Relaxed structures from a DFT study of interstitial H in amorphous InGaZnO4 of low density (5.53 g/cm³)

They can include metastable forms and reference structures, such as a clean host or a free molecule. Learned potentials proposed many of the starting structures, and made any amorphous part.

A periodic cell (Ga24HIn24O96Zn24, charge -1), relaxed in HSE06:
169
Lattice="13.157 0 0 0 13.157 0 0 0 13.157" pbc="T T T"
O 0.318 9.696 0.07
O 8.753 4.755 0.239
O 10.532 9.924 0.22
Zn 3.568 12.969 0.238
Zn 0.378 13.118 0.318
In 4.969 8.496 0.351
Zn 5.026 2.885 0.507
Ga 9.454 0.079 0.642
O 3.39 1.706 0.564
O 2.596 4.904 0.586
O 6.446 1.603 0.756
In 2.282 10.29 0.787
In 6.273 11.683 0.796
In 7.072 6.16 0.889
O 10.773 6.955 0.908
In 7.877 3.034 1.063
Zn 9.484 8.484 1.129
Ga 12.091 10.268 1.196
O 3.236 8.56 1.426
O 4.04 11.549 1.449
O 12.457 12.035 1.54
O 5.981 4.387 1.553
In 10.515 4.857 1.564
O 0.659 6.382 1.601
Ga 0.112 2.495 1.75
O 11.572 2.999 1.922
O 5.875 7.74 2.113
O 1.047 0.958 2.253
Ga 1.973 5.346 2.336
Zn 12.24 7.226 2.337
O 9.72 0.357 2.369
Zn 2.743 2.017 2.383
O 1.424 3.547 2.639
O 8.142 6.258 2.648
O 1.411 10.678 2.647
O 6.866 11.245 2.615
O 11.875 9.145 2.682
O 8.975 3.555 2.777
Zn 10.313 2.089 3.039
O 9.055 8.98 2.963
Ga 4.989 4.577 3.136
O 3.603 5.808 3.115
O 4.325 2.847 3.178
O 11.466 5.617 3.293
In 4.037 8.016 3.273
In 0.39 12.409 3.328
Zn 3.73 11.875 3.367
In 7.43 7.983 3.687
O 5.016 0.103 3.946
Ga 10.524 9.42 3.966
O 2.06 7.987 4.123
Ga 6.61 12.252 4.055
Ga 1.836 9.83 4.228
O 3.696 10.074 4.22
Zn 9.921 12.714 4.156
In 8.24 5.015 4.253
O 2.213 12.604 4.432
O 5.993 4.985 4.642
Ga 4.678 1.761 4.654
Ga 12.311 4.862 4.734
O 1.056 5.274 4.716
O 12.17 13.06 4.736
O 8.012 0.009 4.798
Zn 1.536 3.319 4.766
O 5.596 8.153 4.801
O 10.267 1.6 4.896
O 10.176 10.974 4.86
O 12.777 3.036 5.037
O 8.329 6.847 5.329
O 2.908 2.062 5.35
O 0.577 10.408 5.365
Ga 1.793 6.809 5.495
O 11.008 8.516 5.506
O 6.371 11.154 5.5
In 8.375 1.807 5.709
O 6.052 2.194 5.73
Zn 5.303 6.518 5.726
Zn 5.009 9.894 5.653
Ga 11.955 1.525 5.809
Ga 2.213 0.427 5.944
O 8.328 3.838 5.923
O 11.511 5.544 6.208
Zn 12.835 11.928 6.232
O 3.428 6.453 6.282
Zn 12.71 9.083 6.345
In 9.97 7.062 6.62
O 0.619 7.535 6.676
Zn 10.081 10.344 6.712
O 0.552 0.515 6.758
In 6.423 3.935 6.756
Zn 7.19 12.29 6.768
O 11.916 10.71 7.427
O 8.181 0.86 7.528
O 11.262 1.661 7.522
O 4.421 10.261 7.532
O 5.816 5.8 7.555
O 3.015 13.149 7.569
In 12.853 5.99 7.788
O 8.537 11.282 7.789
O 6.766 8.453 7.931
O 9.456 8.844 7.909
O 8.806 5.966 8.196
Ga 4.294 11.994 8.195
O 5.897 12.857 8.177
In 3.503 6.082 8.296
Ga 7.187 6.716 8.421
O 11.263 7.089 8.467
O 6.56 3.038 8.594
O 1.508 5.675 8.619
Zn 9.327 12.903 8.59
O 0.681 2.672 8.719
Ga 5.198 9.106 8.711
Ga 8.036 9.772 8.698
In 1.393 0.757 8.836
Ga 11.981 2.76 8.759
Ga 6.846 1.195 8.859
O 11.666 4.56 8.965
Zn 12.203 11.357 9.212
O 3.782 4.348 9.343
Ga 10.239 5.676 9.397
O 3.989 7.874 9.366
Zn 1.778 4.027 9.559
Zn 10.581 8.529 9.582
O 0.621 12.266 9.731
O 10.577 12.33 9.892
O 6.31 9.916 9.959
O 3.755 11.695 9.978
O 8.245 0.786 10.206
In 5.375 3.455 10.291
O 6.947 6.916 10.319
O 5.635 1.369 10.39
O 8.938 9.711 10.448
O 11.568 2.256 10.522
O 1.465 9.37 10.542
O 2.551 1.399 10.58
O 11.763 9.828 10.563
Zn 4.105 0.319 10.718
H 6.187 6.588 10.825
Zn 1.919 11.337 10.778
O 10.102 6.896 10.86
Ga 2.915 8.294 10.86
In 10.176 0.945 11.091
In 8.77 4.211 11.256
Zn 5.085 10.825 11.288
O 1.057 4.138 11.423
In 7.489 8.708 11.502
Ga 13.121 9.043 11.544
In 10.237 10.966 11.599
O 6.938 3.383 11.712
O 2.639 6.676 11.68
Zn 12.43 3.304 11.848
O 12.799 7.262 11.787
In 7.045 0.975 11.981
O 3.746 9.477 12.004
O 4.189 3.774 12.053
In 2.265 2.644 12.221
Ga 11.148 6.564 12.302
O 5.221 12.606 12.273
Ga 3.851 5.542 12.542
O 10.774 12.753 12.572
In 0.882 5.855 12.706
O 5.372 6.564 12.654
O 1.908 12.074 12.704
O 11.825 4.877 12.813
O 6.28 9.92 12.756
O 9.109 1.764 12.877
O 8.014 12.395 12.963
O 0.338 1.998 13.08
O 8.081 7.738 13.154
